Relaxed structures from a DFT study of Hf on Si's site next to Mg on Si's site in Si3N4 (P63/m)

They can include metastable forms, forms that only their symmetry keeps from distorting, and reference structures, such as a clean host or a free molecule. Many lattices were held, and may come from another functional. Learned potentials proposed many of the starting structures, and made any amorphous part.

A supercell with the defect (1 Hf, 1 Mg, 48 N and 34 Si atoms, charge -1, net moment 1 μB), relaxed in r2SCAN:
84
Lattice="3.8027 -6.5865 -5.8122 3.8027 6.5865 -5.8122 7.6055 0 5.8122" pbc="T T T"
N 6.219 -1.981 -9.419
N 6.619 2.168 -9.426
N 10.014 -0.037 -9.187
N 8.624 -2.143 -7.989
Si 5.391 -1.527 -7.986
Si 7.386 2.698 -7.951
Si 10.035 -1.137 -7.918
Si 5.149 1.142 -6.55
Si 7.816 -2.608 -6.535
N 6.223 -1.937 -6.534
N 10.049 -0.225 -6.478
Si 9.861 1.5 -6.524
N 6.592 2.089 -6.538
N 5.194 -4.616 -5.083
Si 3.6 -3.922 -5.082
N 3.796 -2.202 -5.071
N 11.41 -2.214 -5.082
N 8.623 -2.132 -5.083
Si 5.375 -1.497 -5.1
Si 13.008 -1.54 -5.063
N 5.157 0.213 -5.094
N 12.868 0.183 -5.077
N 9.012 1.8 -5.063
Si 7.434 2.452 -5.079
N 7.727 4.107 -5.098
N 4.748 4.398 -5.075
Hf 6.419 5.585 -5.093
Si 10.046 -1.157 -5.045
N 10.366 -4.427 -3.651
N 6.228 -1.912 -3.682
Si 6.006 -4.952 -3.557
N 7.583 -4.299 -3.583
Si 7.815 -2.612 -3.628
N 10.058 -0.223 -3.601
Si 5.143 1.139 -3.626
Si 12.83 1.128 -3.632
Si 9.868 1.494 -3.612
N 6.591 2.085 -3.624
N 11.458 2.147 -3.634
N 3.784 2.194 -3.631
Si 4.001 3.915 -3.627
N 10.157 4.506 -3.417
Si 2.416 -1.121 -2.258
N 7.598 4.378 -2.26
Si 11.164 -3.898 -2.204
N 8.721 -2.222 -2.213
N 11.417 -2.196 -2.155
Si 5.436 -1.501 -2.19
Si 10.056 -1.162 -2.174
N 5.161 0.219 -2.173
N 12.815 0.189 -2.181
N 8.974 1.934 -2.187
Si 7.395 2.641 -2.194
Si 9.235 5.05 -2.171
N 5.17 -4.542 -2.108
N 3.804 -2.16 -2.113
N 6.376 -2.028 -0.953
N 2.374 -0.025 -0.989
Si 7.862 -2.72 -0.78
Si 2.199 1.645 -0.801
N 11.39 2.189 -0.751
N 3.781 2.295 -0.771
Si 9.018 -5.47 -0.727
N 7.649 -4.437 -0.716
N 10.411 -4.429 -0.728
N 9.998 -0.213 -0.736
Si 5.112 1.191 -0.721
Si 9.806 1.51 -0.736
N 6.569 2.168 -0.739
Si 11.607 3.911 -0.72
N 10.014 4.603 -0.689
N 8.632 -2.225 0.719
Mg 5.663 -1.505 0.724
Si 10.001 -1.177 0.694
N 4.942 0.316 0.723
N 8.963 1.966 0.701
Si 7.375 2.659 0.715
N 9.962 -0.202 2.103
Si 7.863 -2.725 2.224
Si 5.113 1.182 2.173
Si 9.797 1.528 2.152
N 5.215 0.198 3.626
N 8.96 2.066 3.567
N 8.717 -2.243 3.668

A supercell with the defect (1 Hf, 1 Mg, 48 N and 34 Si atoms, charge -1, net moment 1 μB), relaxed in HSE06:
84
Lattice="3.8027 -6.5865 -5.8122 3.8027 6.5865 -5.8122 7.6055 0 5.8122" pbc="T T T"
N 6.219 -1.981 -9.42
N 6.618 2.17 -9.427
N 10.014 -0.037 -9.194
N 8.626 -2.143 -7.99
Si 5.392 -1.529 -7.987
Si 7.384 2.701 -7.951
Si 10.038 -1.136 -7.92
Si 7.818 -2.607 -6.536
N 6.224 -1.939 -6.535
N 10.048 -0.224 -6.481
Si 5.147 1.141 -6.55
Si 9.862 1.501 -6.526
N 6.589 2.091 -6.538
N 5.193 -4.614 -5.083
Si 3.598 -3.919 -5.082
N 3.795 -2.201 -5.072
N 11.41 -2.214 -5.082
N 8.624 -2.132 -5.082
Si 5.375 -1.5 -5.1
Si 13.007 -1.541 -5.064
N 5.161 0.212 -5.093
N 12.868 0.182 -5.076
N 9.013 1.799 -5.064
Si 7.432 2.441 -5.079
N 7.723 4.103 -5.098
N 4.748 4.4 -5.076
Hf 6.413 5.586 -5.094
Si 10.047 -1.156 -5.046
N 10.363 -4.426 -3.652
N 6.226 -1.916 -3.682
Si 6.005 -4.949 -3.557
N 7.583 -4.298 -3.581
Si 7.816 -2.611 -3.627
N 10.057 -0.221 -3.602
Si 5.142 1.137 -3.624
Si 12.83 1.127 -3.631
Si 9.869 1.497 -3.611
N 6.589 2.086 -3.624
N 11.46 2.147 -3.633
N 3.784 2.194 -3.63
Si 4.001 3.913 -3.627
N 10.159 4.501 -3.415
Si 2.42 -1.12 -2.256
N 7.598 4.379 -2.271
Si 11.161 -3.896 -2.205
N 8.723 -2.221 -2.213
N 11.417 -2.196 -2.155
Si 5.437 -1.505 -2.189
Si 10.058 -1.159 -2.175
N 5.163 0.217 -2.172
N 12.816 0.188 -2.18
N 8.973 1.936 -2.186
Si 7.394 2.645 -2.195
Si 9.235 5.048 -2.172
N 5.167 -4.544 -2.108
N 3.805 -2.159 -2.102
N 6.378 -2.033 -0.955
N 2.373 -0.023 -0.985
Si 7.866 -2.722 -0.78
Si 2.198 1.649 -0.8
N 11.39 2.189 -0.75
N 3.781 2.296 -0.772
Si 9.018 -5.471 -0.726
N 7.651 -4.438 -0.715
N 10.409 -4.428 -0.728
N 10 -0.211 -0.736
Si 5.11 1.192 -0.722
Si 9.805 1.512 -0.735
N 6.568 2.171 -0.74
Si 11.606 3.911 -0.721
N 10.014 4.602 -0.69
N 8.633 -2.222 0.72
Mg 5.668 -1.507 0.724
Si 10.003 -1.175 0.694
N 4.941 0.316 0.723
N 8.961 1.965 0.703
Si 7.373 2.66 0.715
N 9.968 -0.201 2.105
Si 7.867 -2.725 2.227
Si 5.111 1.182 2.175
Si 9.796 1.53 2.154
N 5.215 0.197 3.626
N 8.958 2.067 3.568
N 8.719 -2.24 3.669

A supercell with the defect (1 Hf, 1 Mg, 48 N and 34 Si atoms, charge -1, net moment 1 μB), relaxed in PBEsol:
84
Lattice="3.8027 -6.5865 -5.8122 3.8027 6.5865 -5.8122 7.6055 0 5.8122" pbc="T T T"
N 6.233 -1.993 -9.418
N 6.604 2.164 -9.427
N 10.026 -0.025 -9.182
N 8.641 -2.141 -7.988
Si 5.4 -1.546 -7.986
Si 7.364 2.704 -7.951
Si 10.048 -1.127 -7.913
Si 5.139 1.131 -6.551
Si 7.834 -2.609 -6.535
N 6.233 -1.95 -6.534
N 10.057 -0.211 -6.474
Si 9.851 1.515 -6.525
N 6.577 2.089 -6.537
N 5.183 -4.608 -5.083
Si 3.582 -3.922 -5.082
N 3.794 -2.203 -5.072
N 11.41 -2.216 -5.077
N 8.638 -2.13 -5.081
Si 13.016 -1.56 -5.06
Si 5.38 -1.511 -5.102
N 5.149 0.2 -5.095
N 12.866 0.164 -5.076
N 8.998 1.806 -5.064
Si 7.42 2.479 -5.079
N 7.727 4.122 -5.105
N 4.778 4.417 -5.076
Si 10.056 -1.143 -5.041
N 6.237 -1.921 -3.683
Si 5.996 -4.938 -3.557
N 7.582 -4.299 -3.578
Si 7.829 -2.613 -3.627
N 10.065 -0.206 -3.598
Si 5.135 1.128 -3.628
Si 12.822 1.111 -3.632
Si 9.859 1.514 -3.613
N 6.576 2.086 -3.624
N 11.46 2.144 -3.638
N 3.786 2.199 -3.633
Si 4.028 3.918 -3.632
N 10.164 4.485 -3.417
Si 2.427 -1.106 -2.264
Si 11.141 -3.897 -2.206
N 8.739 -2.224 -2.213
N 11.416 -2.198 -2.152
Si 5.439 -1.515 -2.194
Si 10.068 -1.145 -2.172
N 5.155 0.205 -2.174
N 12.81 0.173 -2.18
N 8.962 1.944 -2.186
Si 7.376 2.641 -2.192
N 7.6 4.374 -2.241
Si 9.237 5.03 -2.165
N 5.157 -4.529 -2.107
N 3.804 -2.158 -2.133
N 6.386 -2.041 -0.953
N 2.377 -0.011 -0.993
Si 7.882 -2.728 -0.78
Si 2.189 1.662 -0.8
N 11.392 2.194 -0.753
N 3.781 2.295 -0.773
Si 9.008 -5.489 -0.725
N 7.649 -4.441 -0.715
N 10.396 -4.435 -0.728
N 10.003 -0.195 -0.736
Si 5.096 1.176 -0.723
Si 9.801 1.53 -0.735
N 6.553 2.157 -0.736
Si 11.632 3.915 -0.716
N 10.028 4.59 -0.687
N 8.646 -2.225 0.718
Mg 5.665 -1.522 0.725
Si 10.009 -1.163 0.691
Hf 2.656 -0.979 0.719
N 4.911 0.293 0.722
N 8.954 1.981 0.701
Si 7.356 2.658 0.716
N 9.962 -0.184 2.098
Si 7.885 -2.732 2.223
Si 5.095 1.164 2.176
Si 9.793 1.548 2.152
N 6.546 2.146 2.16
N 5.211 0.179 3.625
N 8.949 2.082 3.565
N 8.736 -2.244 3.665

A supercell with the defect (1 Hf, 1 Mg, 48 N and 34 Si atoms, charge -1, net moment 1 μB), relaxed in RPBE:
84
Lattice="3.8027 -6.5865 -5.8122 3.8027 6.5865 -5.8122 7.6055 0 5.8122" pbc="T T T"
N 6.234 -1.987 -9.418
N 6.609 2.161 -9.425
N 10.007 -0.026 -9.182
N 8.637 -2.141 -7.988
Si 5.4 -1.542 -7.986
Si 10.044 -1.129 -7.914
Si 7.366 2.704 -7.949
Si 5.14 1.132 -6.551
Si 7.83 -2.608 -6.535
N 6.233 -1.942 -6.533
N 10.056 -0.214 -6.475
Si 9.852 1.511 -6.525
N 6.58 2.084 -6.537
N 5.183 -4.609 -5.082
Si 3.584 -3.923 -5.082
N 3.792 -2.203 -5.069
N 11.411 -2.217 -5.079
N 8.634 -2.128 -5.082
Si 13.016 -1.555 -5.061
Si 5.378 -1.508 -5.102
N 5.149 0.202 -5.095
N 12.871 0.168 -5.077
N 8.998 1.793 -5.063
Si 7.423 2.466 -5.079
N 7.744 4.111 -5.105
N 4.775 4.413 -5.076
Si 10.054 -1.146 -5.042
N 6.238 -1.913 -3.683
Si 5.994 -4.939 -3.557
N 7.58 -4.299 -3.581
Si 7.826 -2.611 -3.628
N 10.062 -0.211 -3.598
Si 5.134 1.13 -3.628
Si 12.825 1.113 -3.632
Si 9.86 1.508 -3.612
N 6.579 2.081 -3.624
N 11.459 2.143 -3.638
N 3.785 2.199 -3.633
Si 4.024 3.919 -3.632
N 10.169 4.497 -3.415
Si 2.421 -1.107 -2.263
N 7.599 4.375 -2.253
Si 11.143 -3.898 -2.206
N 8.739 -2.228 -2.215
N 11.418 -2.198 -2.151
Si 5.44 -1.509 -2.193
Si 10.065 -1.149 -2.172
N 5.154 0.209 -2.174
N 12.813 0.176 -2.18
N 8.962 1.939 -2.187
Si 7.379 2.64 -2.194
Si 9.239 5.035 -2.166
N 5.158 -4.527 -2.105
N 3.804 -2.155 -2.121
N 6.394 -2.022 -0.955
N 2.355 -0.013 -0.993
Si 7.88 -2.725 -0.781
Si 2.186 1.66 -0.8
N 11.39 2.193 -0.752
N 3.779 2.295 -0.771
Si 9.01 -5.486 -0.726
N 7.648 -4.439 -0.714
N 10.4 -4.439 -0.728
N 9.995 -0.2 -0.736
Si 5.099 1.179 -0.722
Si 9.8 1.525 -0.736
N 6.557 2.155 -0.737
Si 11.628 3.915 -0.716
N 10.028 4.596 -0.687
N 8.64 -2.223 0.719
Mg 5.682 -1.513 0.725
Si 10.005 -1.165 0.692
Hf 2.66 -0.984 0.719
N 4.916 0.294 0.722
N 8.953 1.975 0.7
Si 7.36 2.656 0.715
N 9.954 -0.187 2.099
Si 7.882 -2.731 2.225
Si 5.098 1.167 2.175
Si 9.791 1.545 2.152
N 6.551 2.141 2.159
N 5.213 0.183 3.624
N 8.949 2.082 3.564
N 8.736 -2.249 3.667

A supercell with the defect (1 Hf, 1 Mg, 96 N and 70 Si atoms, charge -1, net moment 1 μB), relaxed in r2SCAN:
168
Lattice="0 -13.173 0 11.4082 -6.5865 0 -3.8027 6.5865 11.6245" pbc="T T T"
N 8.624 -15.389 0.721
Mg 5.669 -14.685 0.721
Si 10.003 -14.349 0.716
Hf 2.629 -14.166 0.727
N 4.932 -12.865 0.725
N 1.401 -11.197 0.728
N 8.972 -11.214 0.717
Si -0.198 -10.509 0.728
Si 7.38 -10.521 0.723
N -0.005 -8.789 0.723
N 7.612 -8.809 0.732
N 4.822 -8.709 0.73
Si 1.573 -8.092 0.723
Si 9.208 -8.143 0.735
Si 6.257 -7.743 0.738
N 1.366 -6.378 0.724
N 9.077 -6.418 0.732
N 5.219 -4.802 0.736
Si 3.643 -4.139 0.729
N 3.924 -2.483 0.721
N 0.945 -2.181 0.73
N 10.421 -17.601 2.19
Si 7.858 -15.899 2.225
N 9.979 -13.387 2.162
Si 5.115 -11.992 2.175
Si 9.807 -11.662 2.168
N 6.57 -11.019 2.172
N 3.788 -10.881 2.234
Si 4.016 -9.194 2.184
N 10.016 -8.588 2.203
N 2.425 -8.511 2.17
N 6.264 -6.823 2.206
Si 9.033 -5.47 2.184
Si 1.354 -5.444 2.184
Si 6.07 -5.103 2.199
N 2.802 -4.5 2.191
N -0.01 -4.398 2.193
N 7.659 -4.446 2.182
Si 0.202 -2.676 2.184
Si 2.204 -11.532 2.26
N 6.353 -15.243 2.406
N 2.378 -13.206 2.449
Si 10.03 -14.323 3.619
N 5.187 -12.957 3.639
N 8.97 -11.212 3.616
Si 7.382 -10.521 3.623
N 0.004 -8.756 3.624
N 4.822 -8.726 3.641
Si 1.59 -8.094 3.627
N 1.381 -6.378 3.639
N 9.043 -6.4 3.649
N 5.182 -4.648 3.63
Si 3.606 -3.925 3.617
N 3.791 -2.185 3.572
N 8.713 -15.42 3.669
Si 5.432 -14.689 3.652
N 1.365 -11.091 3.704
Si -0.233 -10.462 3.659
N 7.608 -8.807 3.656
Si 9.196 -8.126 3.65
Si 6.247 -7.752 3.653
N 1.017 -2.174 3.65
Si 2.405 -1.124 3.727
Si 5.17 -12.02 5.088
Si 2.201 -11.632 5.123
N 3.796 -10.968 5.106
N 6.575 -11 5.082
Si 4.011 -9.251 5.082
N 2.432 -8.535 5.067
N -1.422 -6.781 5.056
N 6.219 -6.793 5.096
Si 1.375 -5.419 5.079
Si 8.986 -5.432 5.089
Si -1.598 -5.059 5.066
Si 6.013 -5.073 5.087
N -0.007 -4.384 5.082
N 2.785 -4.402 5.074
N 7.6 -4.396 5.083
Si 0.209 -2.672 5.099
Si 7.81 -2.677 5.083
N -1.376 -1.977 5.104
N 6.229 -1.958 5.137
N -1.025 2.18 5.106
N 2.372 -0.189 5.172
N 8.622 -15.359 6.535
N 5.2 -12.963 6.55
N 8.973 -11.185 6.508
Si 7.386 -10.495 6.527
N -0.007 -8.771 6.535
N 4.824 -8.76 6.527
N 7.605 -8.779 6.55
Si 1.589 -8.088 6.509
Si 9.196 -8.102 6.548
Si -1.399 -7.74 6.49
Si 6.223 -7.742 6.542
N 1.397 -6.366 6.523
N 9.018 -6.377 6.543
N 5.169 -4.621 6.534
Si 3.587 -3.912 6.534
N 3.797 -2.194 6.532
N 1.366 -11.192 6.575
Si -0.215 -10.49 6.556
N 1.019 -2.18 6.555
Si 5.391 -1.511 6.56
Si 2.416 -1.155 6.585
N 2.429 -8.536 7.93
N -1.435 -6.776 7.906
Si 5.179 -12.016 7.998
N 3.797 -10.975 8.002
N 6.579 -10.996 7.978
Si 4.011 -9.256 7.982
N 6.194 -6.784 7.985
Si 1.369 -5.432 7.987
Si 6.009 -5.064 7.986
Si -1.603 -5.047 7.958
N -0.007 -4.384 7.978
N 2.775 -4.413 7.983
N 7.6 -4.389 7.982
Si 0.208 -2.671 8.002
Si 7.811 -2.674 7.987
N -1.367 -1.952 7.995
N 6.224 -1.982 8
N 2.412 -0.203 8.02
Si -2.425 1.164 7.991
Si 2.211 1.52 8.014
N -1.019 2.186 8.011
Si 7.373 -10.462 9.422
N 4.912 -8.828 9.396
N 7.612 -8.757 9.448
Si 1.631 -8.102 9.417
Si -1.399 -7.711 9.35
Si 6.232 -7.735 9.431
N 1.385 -6.37 9.435
N 5.168 -4.63 9.438
N -2.437 -4.504 9.377
Si 3.58 -3.936 9.445
N 3.803 -2.222 9.434
N 1.018 -2.143 9.443
Si -2.211 -1.51 9.44
Si 5.391 -1.538 9.447
N -2.419 0.207 9.432
N 5.236 0.187 9.44
N -2.786 4.41 9.435
N -0.011 -8.77 9.499
Si 2.443 -1.166 9.454
N 1.379 1.943 9.469
Si -0.198 2.663 9.468
N -1.424 -6.62 10.629
N 2.553 -8.653 10.662
Si 4.058 -9.311 10.841
Si -1.598 -4.946 10.82
N -0.015 -4.295 10.848
Si 5.229 -12.056 10.904
N 3.857 -11.031 10.901
N 6.618 -11.014 10.891
N 6.178 -6.801 10.892
Si 1.313 -5.406 10.9
Si 6.005 -5.076 10.89
N 2.768 -4.434 10.897
N 7.595 -4.398 10.876
Si 7.807 -2.677 10.901
Si 0.213 -2.609 10.9
N 6.213 -2.002 10.891
N -1.377 -1.925 10.901
N 2.461 -0.236 10.896
Si -2.449 1.141 10.888
Si 2.267 1.485 10.897
N -1.002 2.085 10.892
